Relaxed structures: Fm-3m CaF2(111) on R-3m RbHoO2(10-11)

7 cells of CaF2(111) on 4 of RbHoO2(10-11), with [1-21] along [01-1-1]; the film is strained by +2.0% and −0.8% in the plane and −0.5% along its normal. The learned potential PET-MAD placed the film on the substrate, for up to three pairs of terminations. DFT then relaxed up to 6 Å on each side of the interface, with the rest of the substrate held and the rest of the film rigid, and the same atoms of each slab alone.

The interface (42 Ca, 84 F, 28 Ho, 56 O and 28 Rb atoms), relaxed in r2SCAN+rVV10:
238
Lattice="-1.7228 6.5507 0 -12.0593 -6.5507 0 0 0 53.76" pbc="T T F"
Rb -12.061 -2.016 6.798
Rb -5.17 -2.016 6.798
O -10.394 -0.787 8.489
O -6.83 -0.754 8.462
O -3.503 -0.787 8.489
O -1.662 5.797 8.462
Ho -8.617 0.214 9.357
Ho -1.726 0.214 9.357
Ho -12.055 0.317 9.437
Ho -5.164 0.317 9.437
O -12.084 -4.927 10.14
O -6.916 1.624 10.14
O -10.31 1.607 10.153
O -3.419 1.607 10.153
Rb -10.331 -2.751 10.526
Rb -6.9 -2.764 10.475
Rb -5.163 3.8 10.526
Rb -1.731 3.787 10.475
O -8.61 -0.514 11.43
O -1.719 -0.514 11.43
O -12.061 -0.489 11.463
O -5.17 -0.489 11.463
Ho -12.068 -5.73 12.274
Ho -10.328 0.818 12.279
Ho -6.9 0.82 12.274
Ho -3.437 0.818 12.279
O -10.337 -4.481 13.09
O -8.614 2.072 13.099
O -5.169 2.07 13.09
O -1.723 2.071 13.099
Rb -12.059 -2.265 13.756
Rb -8.614 -2.265 13.756
Rb -5.168 -2.265 13.756
Rb -3.445 4.285 13.756
O -10.337 -0.039 14.42
O -6.891 -0.039 14.42
O -3.445 -0.039 14.42
O -1.723 6.512 14.42
Ho -10.337 -5.314 15.231
Ho -8.614 1.237 15.231
Ho -5.168 1.237 15.231
Ho -1.723 1.237 15.231
O -12.059 -4.039 16.041
O -8.614 -4.039 16.041
O -6.891 2.512 16.041
O -3.445 2.512 16.041
Rb -10.337 -1.812 16.705
Rb -6.891 -1.812 16.705
Rb -3.445 -1.812 16.705
Rb -1.723 4.739 16.705
O -12.059 0.414 17.37
O -8.614 0.414 17.37
O -5.168 0.414 17.37
O -1.723 0.414 17.37
Ho -12.059 -4.861 18.18
Ho -10.337 1.69 18.18
Ho -6.891 1.69 18.18
Ho -3.445 1.69 18.18
O -10.337 -3.586 18.99
O -6.891 -3.586 18.99
O -5.168 2.965 18.99
O -1.723 2.965 18.99
Rb -12.059 -1.359 19.655
Rb -8.614 -1.359 19.655
Rb -5.168 -1.359 19.655
Rb -3.445 5.191 19.655
O -12.059 -5.683 20.319
O -10.337 0.867 20.319
O -6.891 0.867 20.319
O -3.445 0.867 20.319
Ho -10.337 -4.408 21.129
Ho -8.614 2.143 21.129
Ho -5.168 2.143 21.129
Ho -1.723 2.143 21.129
O -12.059 -3.133 21.94
O -8.614 -3.133 21.94
O -6.891 3.418 21.94
O -3.445 3.418 21.94
Rb -10.337 -0.906 22.604
Rb -6.891 -0.906 22.604
Rb -3.445 -0.906 22.604
Rb -1.723 5.645 22.604
O -10.318 -5.236 23.258
O -8.614 1.336 23.269
O -5.188 1.318 23.262
O -1.71 1.288 23.251
Ho -12.056 -3.997 24.074
Ho -8.601 -3.953 24.08
Ho -3.445 2.542 24.078
Ho -6.894 2.606 24.075
O -10.345 -2.703 24.918
O -6.894 -2.636 24.893
O -5.138 3.827 24.927
O -1.726 3.8 24.937
Rb -12.172 -0.515 25.377
Rb -5.246 -0.417 25.631
Rb -1.653 -0.533 25.655
Rb -8.541 -0.373 25.665
O -12.012 -4.883 26.132
O -3.441 1.652 26.144
O -10.26 1.801 26.221
O -6.976 1.847 26.204
Ho -10.318 -3.564 26.983
Ho -6.875 -3.323 27
Ho -1.701 2.927 27.014
Ho -5.192 2.959 27
O -8.687 -2.237 27.783
O -5.009 -2.184 27.789
O -12.053 -2.574 27.866
Rb -10.767 -0.246 27.999
O -3.447 3.827 28.068
Rb -3.354 -0.082 28.304
F -5.42 1.588 28.931
F -1.508 1.746 29.083
F -10.086 -4.23 29.272
F -6.682 -3.55 29.355
F -12.819 -0.667 29.756
F -9.233 -0.004 29.956
Ca -12.258 -3.072 30.096
Ca -8.657 -2.347 30.098
Ca -5.1 -1.954 30.075
Ca -3.811 2.806 30.233
Ca -7.511 1.258 30.415
F -4.639 4.878 30.43
Ca -1.087 -0.266 30.52
F -6.9 -0.882 30.738
Ca -11.333 0.636 30.756
F -3.107 0.787 31.028
F -10.717 -1.748 31.082
F -2.159 4.061 31.111
F -6.097 2.814 31.158
F -11.725 -5.135 31.267
F -8.132 -4.322 31.296
F -4.924 -1.321 32.539
F -8.54 -2.147 32.676
F -1.18 -0.351 32.741
F -7.611 1.357 32.667
F -3.915 2.575 32.715
F -12.27 -3.127 32.854
F -11.298 0.536 32.91
Ca -3.359 0.302 33.36
Ca -10.683 -1.649 33.511
Ca -6.994 -0.719 33.501
Ca -9.695 2.148 33.54
Ca -5.994 3.091 33.478
Ca -2.325 4.026 33.506
Ca -11.745 -5.286 33.571
F -5.452 0.885 34.227
F -10.085 -3.768 34.282
F -6.403 -2.869 34.251
F -12.866 -0.95 34.304
F -9.123 -0.046 34.301
F -1.816 1.82 34.271
F -4.521 4.696 34.257
F -11.694 -5.368 35.835
F -10.709 -1.625 35.835
F -7.018 -0.689 35.835
F -3.326 0.247 35.835
F -9.725 2.118 35.835
F -6.033 3.054 35.835
F -2.342 3.99 35.835
Ca -10.133 -3.8 36.61
Ca -6.442 -2.864 36.61
Ca -12.841 -0.993 36.61
Ca -9.149 -0.057 36.61
Ca -5.457 0.879 36.61
Ca -1.766 1.815 36.61
Ca -4.473 4.622 36.61
F -12.265 -3.168 37.386
F -8.573 -2.232 37.386
F -4.881 -1.296 37.386
F -1.19 -0.36 37.386
F -11.28 0.575 37.386
F -7.589 1.511 37.386
F -3.897 2.447 37.386
F -10.135 -3.809 38.953
F -6.443 -2.873 38.953
F -12.842 -1.001 38.953
F -9.151 -0.065 38.953
F -5.459 0.871 38.953
F -1.767 1.806 38.953
F -4.475 4.614 38.953
Ca -12.266 -3.176 39.729
Ca -8.575 -2.241 39.729
Ca -4.883 -1.305 39.729
Ca -1.191 -0.369 39.729
Ca -11.282 0.567 39.729
Ca -7.59 1.503 39.729
Ca -3.899 2.438 39.729
F -11.69 -5.351 40.504
F -10.706 -1.608 40.504
F -7.014 -0.672 40.504
F -3.323 0.264 40.504
F -9.721 2.135 40.504
F -6.03 3.071 40.504
F -2.338 4.007 40.504
F -12.27 -3.193 42.075
F -8.578 -2.258 42.075
F -4.887 -1.322 42.075
F -1.195 -0.386 42.075
F -11.286 0.55 42.075
F -7.594 1.486 42.075
F -3.902 2.422 42.075
Ca -11.69 -5.373 42.854
Ca -10.706 -1.629 42.854
Ca -7.014 -0.694 42.854
Ca -3.323 0.242 42.854
Ca -9.721 2.114 42.854
Ca -6.03 3.05 42.854
Ca -2.338 3.985 42.854
F -10.134 -3.808 43.63
F -6.442 -2.872 43.63
F -12.841 -1 43.63
F -9.149 -0.065 43.63
F -5.458 0.871 43.63
F -1.766 1.807 43.63
F -4.473 4.614 43.63
F -11.701 -5.402 45.174
F -10.717 -1.659 45.174
F -7.025 -0.723 45.174
F -3.333 0.213 45.174
F -9.732 2.085 45.174
F -6.041 3.021 45.174
F -2.349 3.956 45.174
Ca -10.138 -3.833 45.955
Ca -6.447 -2.898 45.955
Ca -12.845 -1.026 45.955
Ca -9.154 -0.09 45.955
Ca -5.462 0.846 45.955
Ca -1.771 1.782 45.955
Ca -4.478 4.589 45.955
F -12.272 -3.219 46.757
F -8.58 -2.283 46.757
F -4.889 -1.347 46.757
F -1.197 -0.411 46.757
F -11.287 0.525 46.757
F -7.596 1.46 46.757
F -3.904 2.396 46.757

The strained slab of Fm-3m CaF2(111) alone (42 Ca and 84 F atoms), relaxed in r2SCAN+rVV10:
126
Lattice="-1.7228 6.5507 0 -12.0593 -6.5507 0 0 0 30.24" pbc="T T F"
F -10.172 -3.904 6.558
F -6.481 -2.969 6.558
F -12.879 -1.097 6.558
F -9.188 -0.161 6.559
F -5.496 0.776 6.559
F -1.804 1.711 6.558
F -4.511 4.518 6.559
Ca -12.305 -3.287 7.344
Ca -8.613 -2.351 7.343
Ca -4.922 -1.416 7.344
Ca -1.23 -0.48 7.343
Ca -11.32 0.456 7.343
Ca -7.629 1.393 7.343
Ca -3.937 2.327 7.343
F -11.729 -5.463 8.124
F -10.745 -1.72 8.124
F -7.053 -0.785 8.123
F -3.362 0.152 8.124
F -9.761 2.024 8.124
F -6.069 2.96 8.124
F -2.377 3.895 8.124
F -12.307 -3.311 9.666
F -8.616 -2.375 9.666
F -4.924 -1.439 9.666
F -1.232 -0.503 9.666
F -11.322 0.432 9.666
F -7.631 1.368 9.666
F -3.939 2.304 9.666
Ca -11.732 -5.49 10.446
Ca -10.748 -1.747 10.446
Ca -7.056 -0.811 10.446
Ca -3.365 0.124 10.446
Ca -9.763 1.996 10.446
Ca -6.072 2.932 10.446
Ca -2.38 3.868 10.446
F -10.173 -3.926 11.22
F -6.481 -2.99 11.22
F -12.88 -1.118 11.22
F -9.188 -0.183 11.22
F -5.497 0.753 11.22
F -1.805 1.689 11.22
F -4.512 4.496 11.22
F -11.736 -5.516 12.785
F -10.751 -1.773 12.785
F -7.06 -0.837 12.785
F -3.368 0.099 12.785
F -9.767 1.971 12.785
F -6.075 2.907 12.785
F -2.384 3.843 12.785
Ca -10.175 -3.948 13.561
Ca -6.484 -3.012 13.561
Ca -12.882 -1.14 13.561
Ca -9.191 -0.204 13.561
Ca -5.499 0.731 13.561
Ca -1.808 1.667 13.561
Ca -4.515 4.475 13.561
F -12.306 -3.315 14.336
F -8.615 -2.38 14.336
F -4.923 -1.444 14.336
F -1.232 -0.508 14.336
F -11.322 0.428 14.336
F -7.63 1.364 14.336
F -3.939 2.3 14.336
F -10.177 -3.956 15.904
F -6.485 -3.02 15.904
F -12.884 -1.149 15.904
F -9.192 -0.213 15.904
F -5.501 0.723 15.904
F -1.809 1.659 15.904
F -4.516 4.466 15.904
Ca -12.308 -3.324 16.679
Ca -8.616 -2.388 16.679
Ca -4.925 -1.452 16.679
Ca -1.233 -0.516 16.679
Ca -11.324 0.419 16.679
Ca -7.632 1.355 16.679
Ca -3.94 2.291 16.679
F -11.732 -5.499 17.455
F -10.748 -1.756 17.455
F -7.056 -0.82 17.455
F -3.364 0.116 17.455
F -9.763 1.988 17.455
F -6.072 2.924 17.455
F -2.38 3.859 17.455
F -12.312 -3.341 19.025
F -8.62 -2.405 19.025
F -4.929 -1.469 19.025
F -1.237 -0.533 19.025
F -11.327 0.402 19.025
F -7.636 1.338 19.025
F -3.944 2.274 19.025
Ca -11.732 -5.52 19.805
Ca -10.748 -1.777 19.805
Ca -7.056 -0.841 19.805
Ca -3.364 0.095 19.805
Ca -9.763 1.966 19.805
Ca -6.072 2.902 19.805
Ca -2.38 3.838 19.805
F -10.176 -3.955 20.58
F -6.484 -3.019 20.58
F -12.883 -1.148 20.58
F -9.191 -0.212 20.58
F -5.5 0.724 20.58
F -1.808 1.66 20.58
F -4.515 4.467 20.58
F -11.743 -5.549 22.125
F -10.758 -1.806 22.125
F -7.067 -0.87 22.125
F -3.375 0.065 22.125
F -9.774 1.937 22.125
F -6.082 2.873 22.125
F -2.391 3.809 22.125
Ca -10.18 -3.981 22.905
Ca -6.488 -3.045 22.905
Ca -12.887 -1.173 22.905
Ca -9.196 -0.237 22.905
Ca -5.504 0.698 22.905
Ca -1.812 1.634 22.905
Ca -4.52 4.442 22.905
F -12.314 -3.366 23.707
F -8.622 -2.43 23.707
F -4.93 -1.494 23.707
F -1.239 -0.559 23.707
F -11.329 0.377 23.707
F -7.638 1.313 23.707
F -3.946 2.249 23.707
